Relaxed surfaces of RuNiSi2 (P21)

Miller indices refer to the conventional cell with roughly a = 4.6 Å, b = 4.6 Å, c = 4.6 Å, beta = 90.2°. A slab's termination, or an adsorbate's site, needn't be the most stable one. Unless it was free, the lattice is the bulk crystal's, which may come from another functional.

A (100) slab (6 Ni, 6 Ru and 12 Si atoms), relaxed in r2SCAN:
24
Lattice="4.5601 0 0 0 4.6111 0 0 0 26.8045" pbc="T T F"
Si 0.574 3.921 7.394
Ni 2.798 3.054 7.452
Si 2.787 0.741 7.924
Ru 0.564 1.641 8.141
Si 1.847 3.042 9.627
Ru 4.055 3.981 9.581
Ni 1.84 0.702 10.448
Si 4.147 1.62 10.405
Ni 2.743 3.008 11.787
Si 0.443 3.924 11.831
Si 2.748 0.748 12.614
Ru 0.569 1.672 12.705
Ru 4.012 3.978 14.099
Si 1.833 3.053 14.191
Ni 1.838 0.703 15.018
Si 4.137 1.619 14.974
Ni 2.74 3.008 16.357
Si 0.433 3.925 16.4
Si 2.733 0.737 17.178
Ru 0.526 1.675 17.224
Ru 4.016 3.946 18.664
Si 1.794 3.046 18.881
Ni 1.783 0.749 19.352
Si 4.006 1.615 19.411

A (010) slab (6 Ni, 6 Ru and 12 Si atoms), relaxed in r2SCAN with the first 8 atoms held:
24
Lattice="4.5601 0 0 0.0051 4.565 0 0 0 26.9124" pbc="T T F"
Ru 0.56 3.874 11.821
Si 4.138 1.588 11.88
Si 2.738 3.787 12.74
Ni 1.823 1.627 12.786
Ru 4.005 0.691 14.127
Si 0.427 2.976 14.186
Si 1.827 0.778 15.046
Ni 2.743 2.938 15.091
Ru 0.473 3.897 7.273
Si 4.234 1.657 7.358
Si 2.71 3.866 8.044
Ni 1.892 1.668 8.221
Si 0.417 3.007 9.534
Ru 4.016 0.714 9.553
Si 1.835 0.789 10.439
Ni 2.745 2.961 10.474
Ru 0.568 3.871 16.434
Si 4.14 1.584 16.515
Si 2.765 3.808 17.317
Ni 1.826 1.608 17.351
Ru 4.043 0.687 18.756
Si 0.412 2.985 18.899
Ni 2.651 2.893 19.417
Si 1.791 0.562 19.513

A (101) slab (8 Ni, 8 Ru and 16 Si atoms), relaxed in r2SCAN:
32
Lattice="4.6111 0 0 0 6.4488 0 0 0 26.8739" pbc="T T F"
Si 1.72 0.483 7.353
Ni 4.015 0.095 7.906
Si 0.642 4.588 7.879
Ru 2.917 4.164 8.546
Ru 0.659 2.295 8.676
Si 2.998 1.815 9.236
Ni 1.561 6.287 9.539
Si 3.834 5.702 10.018
Si 1.505 3.938 10.398
Si 0.668 1.43 10.968
Ni 3.887 3.341 11.052
Ru 2.92 0.878 11.727
Ru 0.617 5.552 11.947
Ni 1.6 3.085 12.566
Si 2.98 5.036 12.658
Si 3.848 2.471 13.207
Si 1.542 0.736 13.667
Si 0.675 4.62 14.216
Ni 3.906 0.122 14.308
Ru 2.922 4.104 14.927
Ru 0.614 2.329 15.147
Ni 1.581 6.315 15.822
Si 2.974 1.777 15.906
Si 3.811 5.718 16.476
Si 1.529 3.954 16.856
Ni 3.866 3.369 17.335
Si 0.693 1.392 17.638
Ru 2.964 0.912 18.198
Ru 0.611 5.492 18.327
Ni 1.71 3.112 18.968
Si 2.947 5.068 18.995
Si 4.026 2.724 19.521

A (10-2) slab (12 Ni, 12 Ru and 24 Si atoms), relaxed in r2SCAN:
48
Lattice="4.6111 0 0 0 10.21 0 0 0 25.1467" pbc="T T F"
Si 1.62 1.493 7.203
Ru 0.627 6.492 7.264
Si 0.661 8.968 7.436
Ni 1.589 3.744 7.472
Si 2.988 7.301 7.568
Ni 4.01 2.21 7.658
Si 3.923 4.527 7.654
Ru 2.956 9.765 7.721
Si 1.559 5.577 9.182
Ru 0.614 0.357 9.331
Ni 1.558 7.915 9.41
Si 0.696 2.843 9.475
Si 2.978 1.212 9.561
Ni 3.931 6.339 9.643
Ru 2.958 3.724 9.734
Si 3.81 8.694 9.769
Ru 0.634 4.451 11.334
Si 1.532 9.686 11.307
Ni 1.592 1.817 11.447
Si 0.683 6.933 11.488
Si 2.991 5.316 11.612
Ni 3.875 0.232 11.676
Si 3.848 2.572 11.813
Ru 2.925 7.801 11.766
Si 1.543 3.556 13.333
Ru 0.619 8.537 13.38
Si 0.686 0.811 13.535
Ni 1.569 5.896 13.471
Ni 3.897 4.31 13.7
Si 2.989 9.404 13.659
Ru 2.94 1.676 13.813
Si 3.838 6.652 13.84
Ru 0.653 2.404 15.412
Si 1.504 7.643 15.377
Ni 1.626 9.999 15.504
Si 0.673 4.915 15.585
Si 3.001 3.285 15.671
Ni 3.863 8.423 15.737
Ru 2.92 5.77 15.815
Si 3.864 0.551 15.965
Ru 0.65 6.572 17.425
Si 1.617 1.601 17.492
Ni 1.705 3.917 17.489
Si 0.683 9.036 17.579
Ni 3.894 2.384 17.674
Si 2.966 7.369 17.71
Si 3.925 4.634 17.944
Ru 2.933 9.846 17.883
